Relaxed surfaces of La2Cu2Ag (P4/mbm)

Miller indices refer to the conventional cell with roughly a = 7.8 Å, c = 3.9 Å. A slab's termination, or an adsorbate's site, needn't be the most stable one. Unless it was free, the lattice is the bulk crystal's, which may come from another functional.

A (201) slab (8 Ag, 16 Cu and 16 La atoms), relaxed in r2SCAN:
40
Lattice="7.7098 0 0 0 11.0038 0 0 0 25.1554" pbc="T T F"
Cu 4.893 3.479 8.039
Cu 6.672 8.981 8.039
La 5.113 0.502 8.17
La 6.452 6.004 8.17
Ag 7.621 2.84 8.801
La 2.469 5.255 8.833
Ag 3.944 8.342 8.801
La 1.386 10.757 8.833
Cu 2.876 2.324 8.927
Cu 0.978 7.825 8.927
Cu 6.792 0.691 10.501
Cu 4.773 6.193 10.501
La 5.189 3.232 10.864
La 6.375 8.734 10.864
Ag 3.889 0.001 11.107
Ag 7.676 5.502 11.107
La 1.45 2.467 11.61
La 2.405 7.969 11.61
Cu 2.942 5.024 11.774
Cu 0.913 10.526 11.774
Cu 6.797 3.479 13.382
Cu 4.768 8.981 13.382
La 6.26 0.534 13.546
La 5.305 6.035 13.546
Ag 3.821 3 14.049
Ag 0.034 8.502 14.049
La 1.335 5.271 14.292
La 2.52 10.773 14.292
Cu 0.918 2.31 14.655
Cu 2.937 7.812 14.655
Cu 4.833 0.677 16.228
Cu 6.731 6.179 16.228
La 6.324 3.248 16.323
La 5.24 8.75 16.323
Ag 0.089 0.161 16.354
Ag 3.766 5.663 16.354
La 2.597 2.499 16.986
La 1.258 8.001 16.986
Cu 1.038 5.024 17.116
Cu 2.817 10.526 17.116

A (211) slab (16 Ag, 32 Cu and 32 La atoms), relaxed in r2SCAN:
80
Lattice="11.0038 0 0 -5.4019 16.3715 0 0 0 26.0023" pbc="T T F"
Ag 5.36 16.274 8.332
La -0.163 7.047 8.758
Cu 7.918 7.203 8.809
La 2.313 15.163 8.779
La -3.06 14.243 8.947
Cu 3.427 3.454 9.041
La 5.102 6.187 9.047
Cu -0.661 15.955 8.958
La 0.467 3.078 9.141
Cu 6.192 11.649 9.054
La 3.216 11.313 9.2
Cu 4.936 13.766 9.299
Cu 8.934 1.551 9.462
Ag 8.384 4.58 9.456
Cu 2.194 5.549 9.46
Ag 0.093 12.631 9.517
La 6.014 2.135 9.611
Cu 0.638 9.881 9.582
La -2.345 10.09 9.567
Ag 2.748 0.969 10.304
Ag 5.479 9.215 10.513
Cu 7.645 0.296 11.263
Cu 6.225 4.502 11.273
La 2.397 7.962 11.342
Cu -0.561 8.459 11.273
Cu -2.03 12.562 11.259
La 5.196 16.059 11.364
Ag 0.061 5.391 11.532
Ag 2.827 13.576 11.526
La 7.984 6.949 11.669
La -0.198 15.086 11.659
La 3.267 4.113 11.822
La 6.041 12.289 11.813
Cu -3.175 14.738 11.82
Cu 4.986 6.598 11.906
Cu 0.703 2.457 11.98
Cu 3.444 10.69 12.017
La 8.772 2.985 12.188
La 0.489 11.16 12.32
Ag 5.663 1.833 13.034
Ag -2.662 10.05 12.968
La 2.512 0.723 13.682
La 5.233 8.897 13.815
Cu 10.561 1.193 13.985
Cu 2.298 9.425 14.022
Cu 9.019 5.285 14.097
La -0.266 7.77 14.18
Cu 0.774 13.516 14.183
La 2.562 15.965 14.189
La 6.021 4.933 14.333
La -2.203 13.168 14.343
Ag 2.94 6.492 14.471
Ag 5.776 14.678 14.477
La 3.406 12.195 14.639
Cu 3.562 3.424 14.729
La 0.604 3.921 14.66
Cu 7.78 7.38 14.73
Cu 6.36 11.586 14.74
Cu -0.37 15.692 14.743
Ag 8.525 2.667 15.49
Ag 0.253 10.914 15.698
La 5.346 1.793 16.435
Cu 2.363 2.002 16.42
La -3.013 9.747 16.392
Cu 0.807 6.333 16.542
Ag 5.621 7.302 16.546
Cu 5.071 10.331 16.54
Ag -2.493 15.623 16.486
Cu 3.667 14.488 16.704
La 10.789 0.57 16.802
Cu 7.813 0.234 16.948
La 2.534 8.805 16.861
La 8.903 5.696 16.955
Cu -0.426 8.428 16.962
Cu -1.739 12.299 17.044
La 0.659 14.011 17.055
Cu 6.087 4.679 17.193
La 3.164 4.836 17.244
La 6.29 13.091 17.223
Ag 3.243 11.98 17.67

A (110) slab (6 Ag, 12 Cu and 12 La atoms), relaxed in r2SCAN with the first 12 atoms held:
30
Lattice="3.9256 0 0 0 10.9033 0 0 0 31.284" pbc="T T F"
Cu 0 8.178 12.561
La 1.963 2.726 13.272
Ag 0 0 14.034
Ag 0 5.452 14.034
La 1.963 8.178 14.796
Cu 0 2.726 15.507
La 1.963 0.762 16.76
La 1.963 4.689 16.76
Cu 0 6.925 16.76
Cu 0 9.43 16.76
Cu 0 2.726 18.012
La 1.963 8.178 18.723
La 1.963 8.178 7.935
Ag 0 5.603 8.944
Ag 0 10.752 8.944
La 1.963 2.726 9.211
Cu 0 8.178 10.008
Cu 0 1.516 11.157
Cu 0 3.935 11.157
La 1.963 6.198 11.398
La 1.963 10.157 11.398
Ag 0 5.455 19.448
Ag 0 10.9 19.448
La 1.963 2.726 20.252
Cu 0 8.178 20.959
La 1.963 6.186 22.109
La 1.963 10.169 22.109
Cu 0 1.538 22.154
Cu 0 3.914 22.154
Cu 0 8.178 23.391

A (210) slab (12 Ag, 24 Cu and 24 La atoms), relaxed in r2SCAN:
60
Lattice="3.9256 0 0 0 34.4794 0 0 0 25.9838" pbc="T T F"
Ag 0 32.148 8.252
Cu 0 12.056 8.448
La 1.963 27.299 8.389
Cu 0 29.538 8.365
La 1.963 5.583 8.623
La 1.963 0.262 9.131
La 1.963 9.814 9.084
Ag 0 2.977 9.28
La 1.963 18.364 9.645
Cu 0 25.639 9.61
Cu 0 7.472 9.707
La 1.963 13.913 9.994
La 1.963 23.444 10.149
La 1.963 30.69 10.362
Cu 0 16.271 10.511
Cu 0 28.127 10.496
Ag 0 20.861 10.649
Cu 0 11.785 10.828
Cu 0 33.001 10.789
Cu 0 5.335 10.912
Cu 0 0.948 11.27
Ag 0 9.26 11.546
La 1.963 3.192 11.769
Cu 0 18.481 11.806
Ag 0 25.698 12.089
Cu 0 22.877 12.454
La 1.963 6.963 12.66
La 1.963 16.343 12.839
Ag 0 13.792 12.992
La 1.963 28.195 12.967
Ag 0 31.031 12.992
La 1.963 33.868 13.017
La 1.963 11.24 13.145
La 1.963 20.62 13.324
Cu 0 4.706 13.53
Ag 0 1.885 13.895
Cu 0 9.103 14.178
La 1.963 24.392 14.214
Ag 0 18.323 14.438
Cu 0 26.635 14.714
Cu 0 22.248 15.072
Cu 0 15.799 15.156
Cu 0 29.062 15.195
Ag 0 6.723 15.335
Cu 0 11.313 15.472
Cu 0 33.935 15.488
La 1.963 31.373 15.622
La 1.963 4.14 15.835
La 1.963 13.67 15.99
La 1.963 9.219 16.339
Cu 0 20.111 16.276
Cu 0 1.944 16.374
Ag 0 24.607 16.704
La 1.963 17.769 16.9
La 1.963 27.321 16.853
La 1.963 22 17.361
Cu 0 15.527 17.536
La 1.963 0.284 17.595
Cu 0 32.525 17.619
Ag 0 29.915 17.732
